Relaxed structures from a DFT study of the asymmetric 48.6° grain boundary (2 -5 0)/(-14 -1 8) (Σ87) in L12 Al3Sc

They can include metastable forms and reference structures, such as a clean host or a free molecule. Learned potentials proposed many of the starting structures, and made any amorphous part.

A form of the boundary (378 Al and 126 Sc atoms), relaxed in r2SCAN:
504
Lattice="12.2598 0 -0.0059 0 22.0071 0.0143 -0.3384 -3.9821 32.8333" pbc="T T T"
Al 6.13 0 0
Al 10.225 0 0.014
Sc 8.17 11.003 0.002
Al 2.046 6.444 0.392
Al 6.139 6.45 0.392
Al 10.208 6.443 0.405
Al -0.001 17.457 0.358
Al 4.083 17.453 0.358
Al 8.173 17.451 0.362
Al 2.045 12.896 0.745
Al 6.126 12.899 0.75
Sc -0.001 1.905 0.777
Sc 4.082 1.904 0.769
Sc 8.183 1.901 0.775
Al 10.213 12.897 0.757
Al 4.099 8.346 1.147
Al 6.123 19.348 1.121
Al 2.038 19.36 1.13
Al 10.22 19.36 1.135
Al -0.006 8.342 1.155
Al 8.173 8.346 1.165
Al 6.137 3.795 1.534
Sc 0.01 14.799 1.495
Sc 4.088 14.792 1.501
Sc 8.15 14.792 1.517
Al 2.04 3.791 1.556
Al 10.212 3.798 1.553
Al 2.043 10.237 1.898
Al 6.136 10.24 1.916
Al 10.212 10.246 1.917
Al -0.005 21.254 1.921
Al 4.08 21.262 1.898
Al 8.193 21.252 1.894
Sc -0.011 5.692 2.285
Sc 4.099 5.694 2.279
Sc 8.168 5.687 2.319
Al 2.047 16.702 2.262
Al 6.116 16.701 2.268
Al 10.207 16.689 2.251
Al 2.032 1.109 2.644
Al -0.005 12.134 2.649
Al 4.086 12.132 2.649
Al 6.132 1.143 2.669
Al 10.24 1.129 2.691
Al 8.181 12.127 2.664
Al 6.14 7.584 3.049
Sc 0.004 18.593 3.022
Sc 4.066 18.613 3.013
Sc 8.175 18.598 3.018
Al 2.037 7.564 3.076
Al 10.211 7.572 3.075
Al 8.173 3.028 3.44
Al 4.123 3.053 3.449
Al 2.048 14.043 3.392
Al 6.119 14.039 3.433
Al 10.215 14.023 3.382
Al 12.213 3.061 3.498
Al 6.121 20.51 3.734
Sc -0.008 9.468 3.809
Sc 4.093 9.466 3.815
Sc 8.179 9.479 3.85
Al 2.027 20.498 3.808
Al 10.249 20.492 3.841
Al 0 15.942 4.121
Al 4.084 15.939 4.131
Al 2.034 4.94 4.193
Al 6.106 4.919 4.232
Al 8.133 15.938 4.173
Al 10.237 4.918 4.265
Al 2.043 11.374 4.545
Sc 0.006 0.407 4.64
Sc 4.054 0.41 4.587
Sc 8.226 0.383 4.551
Al 6.129 11.373 4.605
Al 10.237 11.374 4.593
Al 4.107 6.774 4.939
Al 10.193 17.838 4.903
Al 6.119 17.897 4.91
Al 2.051 2.394 5.027
Al 8.183 6.824 5.01
Al 12.204 6.755 5.003
Al 2.031 17.911 5.005
Sc 4.079 13.248 5.274
Sc 0.026 13.306 5.279
Sc 8.175 13.271 5.286
Al 6.11 2.246 5.351
Al 10.219 2.272 5.436
Al 8.161 19.747 5.647
Al 2.011 8.722 5.688
Al 6.139 8.705 5.732
Al 10.245 8.707 5.739
Al 0.014 19.746 5.806
Al 4.054 19.799 5.758
Al 2.073 15.232 6.025
Al 10.193 15.169 5.959
Sc 8.11 4.174 6.055
Al 6.099 15.14 6.205
Al 6.211 -0.477 6.257
Sc 4.061 4.1 6.29
Sc 0.146 4.03 6.409
Al 2.005 -0.613 6.499
Al 0.062 10.612 6.479
Al 4.049 10.626 6.466
Al 8.196 10.702 6.538
Al 4.169 17.151 6.506
Al 2.031 6.161 6.614
Al 10.278 -0.331 6.686
Sc -0.039 17.015 6.714
Sc 8.052 17.126 6.806
Al 10.169 5.993 6.952
Al 6.157 6.053 6.97
Al 7.979 1.53 7.214
Al 2.039 12.5 7.165
Al 10.287 12.61 7.215
Al 10.112 19.09 7.444
Al 2.363 1.863 7.473
Sc 4.066 7.861 7.515
Al 6.207 12.548 7.527
Sc 8.231 8.039 7.663
Sc -0.06 7.854 7.756
Al 3.957 14.425 7.819
Al 9.981 3.394 7.945
Al 8.267 14.383 7.945
Al 5.727 19.048 7.895
Al 12.003 1.39 8.025
Al 0.179 14.432 8.041
Sc 2.19 18.856 8
Sc 4.37 -0.217 8.208
Al 6.37 3.557 8.168
Al 5.959 9.828 8.223
Al 10.346 10.125 8.176
Al 2.061 9.759 8.262
Sc 7.978 20.861 8.341
Al 10.151 16.162 8.412
Al 2.286 4.612 8.631
Al 4.01 16.923 9.032
Al 1.755 -0.503 9.193
Al 9.458 1.136 9.323
Al 4.354 2.583 9.308
Al 7.805 5.582 9.271
Al 8.045 10.58 9.337
Sc 0.305 11.705 9.299
Sc 3.839 11.795 9.253
Al 11.692 18.255 9.271
Al 11.961 4.32 9.457
Al 1.31 16.444 9.519
Sc 6.018 15.046 9.603
Al 2.202 7.259 9.669
Al 10.466 13.751 9.661
Sc 11.297 -0.945 9.926
Al 6.591 0.883 9.921
Sc 8.728 18.145 9.891
Al 10.04 8.425 10.025
Al 3.928 19.645 10.04
Al 4.308 8.925 10.08
Sc 1.739 2.216 10.267
Sc 4.603 5.429 10.286
Al 7.925 13.149 10.356
Al 9.393 3.709 10.483
Al 3.261 14.593 10.468
Al 12.044 6.784 10.667
Al 5.995 17.73 10.733
Sc 7.164 8.218 10.769
Al 10.725 16.227 10.87
Al 1.256 19.297 10.87
Al 3.877 0.307 10.994
Al 2.152 10.002 10.962
Al 8.732 -1.267 11.067
Al 6.659 3.392 11.055
Sc 9.986 11.333 11.143
Al 11.373 1.802 11.171
Al 1.848 4.939 11.366
Al 5.328 12.854 11.371
Sc 0.506 14.319 11.355
Al 9.359 6.297 11.526
Al 8.002 15.868 11.554
Sc 3.241 17.335 11.657
Al 12.006 9.388 11.757
Al 10.743 18.889 11.822
Sc 5.995 20.451 11.756
Al 1.137 -0.092 11.926
Al 7.288 10.907 12.015
Al 2.561 12.445 12.014
Sc 8.652 1.434 12.082
Al 3.914 3.009 12.062
Al 4.753 7.66 12.146
Al 10.038 13.955 12.349
Sc 11.436 4.465 12.354
Al 6.702 5.897 12.367
Al 5.281 15.466 12.419
Al 0.515 16.991 12.497
Sc 1.9 7.553 12.622
Al 9.334 9.005 12.702
Al 7.99 18.514 12.66
Al 3.259 20.035 12.744
Al 10.733 -0.47 12.836
Sc 4.547 10.466 12.778
Al 5.932 1.087 12.862
Al 12.117 12.011 12.912
Al 1.192 2.589 13.061
Al 8.707 4.067 13.223
Sc 7.332 13.581 13.203
Al 3.865 5.511 13.308
Al 2.552 15.077 13.268
Al 11.41 7.144 13.442
Sc 10.026 16.623 13.51
Al 5.292 18.135 13.521
Al 6.688 8.669 13.646
Al 7.983 -0.838 13.73
Sc 0.521 19.637 13.658
Sc 3.234 0.703 13.799
Al 1.844 10.174 13.774
Al 9.341 11.659 13.905
Al 10.727 2.179 13.967
Sc 5.971 3.698 14.043
Al 4.582 13.183 14.033
Al 1.185 5.253 14.23
Al 12.086 14.705 14.168
Al 7.296 16.237 14.316
Sc 8.693 6.73 14.352
Al 2.561 17.752 14.42
Al 5.285 -1.205 14.597
Al 3.884 8.298 14.578
Sc 11.387 9.784 14.638
Al 10.039 19.277 14.553
Al 0.507 0.303 14.722
Al 7.993 1.812 14.845
Al 6.612 11.293 14.797
Sc 1.857 12.816 14.893
Al 3.238 3.33 14.963
Al 10.731 4.853 15.131
Al 9.348 14.336 15.098
Al 5.946 6.374 15.2
Sc 4.581 15.852 15.204
Al 12.097 17.368 15.324
Al 1.171 7.889 15.389
Sc 7.312 18.892 15.444
Al 2.562 -1.596 15.507
Al 8.681 9.391 15.529
Sc 10.029 -0.086 15.635
Al 5.281 1.436 15.712
Al 3.909 10.929 15.654
Al 11.4 12.435 15.795
Sc 0.513 2.955 15.861
Al 8 4.477 16.004
Al 6.615 13.947 15.972
Sc 3.23 5.991 16.136
Al 1.865 15.466 16.075
Al 9.346 16.994 16.239
Al 10.727 7.499 16.277
Al 4.595 18.511 16.297
Al 12.083 -1.98 16.412
Sc 5.953 9.023 16.418
Al 7.31 -0.464 16.539
Al 2.559 1.052 16.597
Al 1.178 10.547 16.558
Sc 8.675 12.055 16.699
Al 10.041 2.58 16.761
Al 3.906 13.57 16.832
Al 5.29 4.1 16.863
Al 0.506 5.611 17.041
Sc 11.393 15.091 16.975
Al 6.624 16.61 17.124
Al 7.997 7.117 17.182
Sc 1.877 18.132 17.201
Al 3.225 8.655 17.307
Al 9.343 19.643 17.328
Sc 4.593 -0.846 17.392
Al 10.735 10.158 17.447
Al 12.068 0.678 17.506
Sc 7.324 2.194 17.632
Al 5.96 11.672 17.636
Al 2.558 3.71 17.738
Al 1.175 13.194 17.704
Sc 10.049 5.231 17.943
Al 8.668 14.717 17.873
Al 5.293 6.754 18.039
Al 3.912 16.234 17.991
Al 11.399 17.743 18.114
Sc 0.519 8.262 18.197
Al 6.62 19.251 18.239
Al 1.867 -1.23 18.283
Al 8.021 9.748 18.258
Al 9.344 0.295 18.416
Al 4.609 1.809 18.52
Sc 3.212 11.317 18.484
Al 10.721 12.793 18.605
Al -0.181 3.341 18.668
Al 7.323 4.863 18.802
Sc 5.935 14.349 18.793
Al 2.564 6.387 18.93
Al 1.179 15.867 18.869
Sc 8.671 17.343 19.037
Al 10.061 7.872 19.062
Al 3.923 18.884 19.105
Sc 11.384 -1.59 19.178
Al 5.217 9.378 19.19
Al 6.613 -0.089 19.315
Sc 1.879 1.423 19.325
Al 0.495 10.903 19.394
Al 8.041 12.535 19.528
Al 9.354 2.97 19.568
Sc 4.574 4.466 19.632
Al 3.199 13.979 19.613
Al 10.714 15.457 19.775
Al 12.048 6.035 19.918
Al 5.974 16.96 19.974
Al 1.173 18.517 20
Al 8.647 -1.989 20.092
Sc 7.359 7.581 20.058
Al 2.571 9.041 20.134
Al 3.916 -0.468 20.175
Sc 10.006 10.494 20.214
Al 11.39 1.055 20.338
Al 6.625 2.581 20.417
Al 1.867 4.091 20.487
Al 5.203 12.149 20.469
Sc 0.47 13.582 20.482
Al 7.152 10.387 20.69
Al 9.345 5.601 20.822
Al 4.618 7.139 20.821
Al 7.991 15.037 20.774
Sc 3.254 16.612 20.754
Al 10.769 18.139 20.91
Al 1.163 -0.843 21.013
Sc 5.911 -2.405 21.08
Al -0.1 8.658 21.079
Sc 8.665 0.712 21.179
Al 3.904 2.179 21.281
Al 2.547 11.75 21.31
Sc 11.4 3.728 21.481
Al 6.577 5.192 21.465
Al 10.057 13.107 21.469
Sc 1.919 6.714 21.693
Al 0.533 16.244 21.665
Al 5.246 14.654 21.781
Al 8.029 17.739 21.841
Al 3.173 19.314 21.769
Al 9.753 8.044 21.874
Al 10.65 -1.25 21.966
Al 1.181 1.819 21.965
Al 5.91 0.316 22.103
Sc 4.742 9.829 22.066
Al -0.138 11.262 22.169
Al 8.644 3.454 22.368
Al 2.512 14.338 22.353
Al 3.98 4.897 22.479
Sc 7.302 12.618 22.55
Sc 10.167 15.831 22.569
Al 7.977 -1.599 22.795
Al 7.597 9.122 22.756
Al 1.866 9.621 22.811
Sc 3.178 -0.099 22.945
Al 5.314 17.164 22.914
Sc 0.609 18.991 22.909
Sc 5.888 3 23.233
Al 1.439 4.296 23.175
Al 9.704 10.787 23.166
Al 10.595 1.602 23.316
Al -0.056 13.726 23.379
Sc 11.601 6.342 23.537
Al 3.861 7.467 23.499
Al 7.552 15.464 23.528
Al 2.448 16.911 23.513
Al 0.213 -0.209 23.565
Sc 8.067 6.251 23.582
Al 4.1 12.464 23.565
Al 10.15 18.549 23.643
Al 7.896 1.123 23.804
Al 9.62 13.435 24.204
Al 1.755 1.885 24.423
Sc 3.927 -2.815 24.495
Al 5.946 8.218 24.613
Al 9.845 8.287 24.574
Sc 7.535 18.263 24.628
Al 1.56 7.921 24.66
Al 5.536 14.489 24.668
Sc 9.716 -0.81 24.836
Al 11.726 3.615 24.794
Al -0.098 16.656 24.811
Al 6.179 -1.002 24.941
Al 3.638 3.664 24.891
Al 1.925 14.652 24.891
Al 7.949 3.621 25.017
Sc 11.965 10.192 25.08
Sc 3.674 10.007 25.172
Al 5.699 5.499 25.309
Sc 7.84 10.185 25.321
Al 1.794 -1.043 25.391
Al 9.543 16.183 25.363
Al 1.618 5.436 25.621
Al 3.927 16.516 25.622
Al 9.866 5.547 25.671
Al 5.748 11.994 25.866
Al 1.737 12.053 25.884
Sc 3.853 0.921 26.029
Sc 11.945 1.032 26.122
Al 1.627 18.378 26.15
Al 9.875 11.885 26.222
Al 7.737 0.896 26.33
Al 3.71 7.344 26.297
Al 9.901 18.659 26.337
Al 7.856 7.421 26.37
Al 11.844 7.434 26.357
Sc 11.76 14.016 26.427
Sc 7.845 13.946 26.546
Al 5.806 2.906 26.63
Al 5.694 18.523 26.579
Al 9.832 2.814 26.811
Sc 3.796 13.872 26.781
Al 1.713 2.877 26.877
Al 11.892 -1.699 27.03
Al 7.852 -1.753 27.078
Al 1.661 9.339 27.097
Al 5.766 9.342 27.103
Al 9.894 9.324 27.148
Al 3.745 -1.701 27.189
Al 1.687 15.775 27.4
Sc 3.73 4.775 27.549
Al 5.795 15.801 27.485
Sc 11.88 4.74 27.557
Sc 7.827 4.799 27.562
Al 9.874 0.135 27.831
Al 3.722 11.222 27.825
Al 11.961 11.291 27.827
Al 9.855 15.653 27.809
Al 5.787 0.149 27.925
Al 1.713 0.208 27.933
Al 7.798 11.272 27.897
Al 1.669 6.672 28.243
Al 5.777 6.674 28.231
Sc 7.852 17.636 28.249
Sc 11.9 17.639 28.196
Al 9.862 6.672 28.29
Sc 3.68 17.664 28.285
Al 1.668 13.129 28.571
Al 5.799 13.127 28.604
Al 9.872 13.106 28.643
Al 3.773 2.108 28.662
Al 7.821 2.107 28.705
Al 11.906 2.104 28.715
Al 9.879 -2.452 29.028
Al 1.657 -2.445 28.994
Sc 3.727 8.567 28.986
Sc 7.813 8.58 29.021
Sc 11.913 8.579 29.026
Al 5.785 -2.463 29.102
Al 11.953 14.985 29.332
Al 5.786 4.007 29.403
Al 9.857 4.004 29.444
Al 3.732 15.018 29.396
Al 7.782 14.994 29.387
Al 1.691 4.023 29.454
Sc 3.73 -0.551 29.818
Sc 7.84 -0.567 29.822
Sc 11.902 -0.547 29.814
Al 1.695 10.474 29.761
Al 5.766 10.463 29.787
Al 9.869 10.482 29.76
Al 1.666 16.917 30.145
Al 3.725 5.919 30.172
Al 7.82 5.914 30.187
Al 11.91 5.912 30.187
Al 5.773 16.904 30.167
Al 9.873 16.937 30.192
Sc 3.738 12.359 30.517
Al 5.79 1.345 30.567
Al 9.859 1.344 30.574
Al 1.698 1.358 30.584
Sc 7.807 12.353 30.556
Sc 11.917 12.354 30.551
Al 3.713 -3.206 30.942
Al 7.826 -3.215 30.938
Al 11.91 -3.208 30.914
Al 1.694 7.8 30.919
Al 5.77 7.806 30.92
Al 9.862 7.809 30.938
Sc 11.895 3.247 31.34
Sc 3.756 3.255 31.318
Sc 7.818 3.255 31.335
Al 1.693 14.248 31.283
Al 5.768 14.252 31.302
Al 9.866 14.255 31.28
Al 1.685 -1.314 31.701
Al 5.783 -1.302 31.714
Al 9.868 -1.314 31.706
Al 3.733 9.7 31.671
Al 7.807 9.7 31.689
Al 11.912 9.704 31.681
Al 1.693 5.15 32.079
Al 5.779 5.147 32.086
Al 9.861 5.15 32.091
Sc 3.723 16.146 32.061
Sc 7.824 16.142 32.066
Sc 11.907 16.142 32.059
Al 1.698 11.604 32.431
Al 5.766 11.597 32.444
Al 9.86 11.602 32.444
Al 3.733 0.596 32.474
Al 7.823 0.594 32.478
Al 11.907 0.589 32.478
Al 1.681 -3.961 32.807
Sc -0.338 7.021 32.833
Sc 3.735 7.043 32.834
